Relaxed point defects in Hf2CAl (P63/mmc)

Each is one defect in a periodic cell, named by the atoms that it adds and removes. Nearby atoms may have rearranged, and its site needn't be the most stable one. Unless it was free, the lattice is the bulk crystal's, which may come from another functional.

One interstitial He atom (Al14C14HeHf28), relaxed in r2SCAN with the lattice free:
57
Lattice="6.5369 5.6611 0 1.6342 -8.4917 0 0 0 -14.3728" pbc="T T T"
Hf 4.911 -4.71 -13.156
Hf 3.271 -1.898 -13.156
Hf 6.526 -1.884 -13.156
Hf 1.64 -4.706 -13.131
Hf 1.634 0.944 -13.114
Hf 4.91 0.933 -13.131
Hf 6.524 3.773 -13.131
Al 3.385 -3.856 -10.786
Al 6.55 -3.632 -10.786
Al 1.663 -1.569 -10.786
Al 4.773 -1.004 -10.786
Al 7.615 -0.655 -10.786
He 1.634 0.944 -10.825
Al 6.537 1.887 -10.786
Al 3.796 2.225 -10.786
Hf 1.634 0.944 -8.455
Hf 1.64 -4.706 -8.441
Hf 4.911 -4.71 -8.416
Hf 3.271 -1.898 -8.416
Hf 6.526 -1.884 -8.416
Hf 4.91 0.933 -8.441
Hf 6.524 3.773 -8.441
C 3.267 -5.678 -7.193
C 1.631 -2.828 -7.172
C 4.903 -2.831 -7.16
C 0.015 0.007 -7.193
C 3.255 0.009 -7.193
C 6.541 0.002 -7.172
C 4.902 2.826 -7.172
Hf 1.637 -6.604 -5.936
Hf 3.266 -3.781 -5.928
Hf 6.544 -3.772 -5.928
Hf 1.633 -0.941 -5.936
Hf 4.898 -0.938 -5.928
Hf 3.267 1.885 -5.936
Hf 6.537 1.887 -5.94
Al 1.632 -4.729 -3.6
Al 4.906 -4.728 -3.6
Al 3.258 -1.884 -3.6
Al 6.544 -1.879 -3.6
Al 1.634 0.944 -3.6
Al 4.894 0.952 -3.6
Al 6.548 3.778 -3.6
Hf 1.637 -6.604 -1.263
Hf 3.266 -3.781 -1.271
Hf 6.544 -3.772 -1.271
Hf 1.633 -0.941 -1.263
Hf 4.897 -0.938 -1.271
Hf 3.267 1.885 -1.263
Hf 6.537 1.887 -1.259
C 3.267 -5.678 -0.007
C 1.631 -2.827 -0.027
C 4.903 -2.831 -0.04
C 0.015 0.008 -0.007
C 3.254 0.01 -0.007
C 6.541 0.001 -0.027
C 4.902 2.826 -0.027
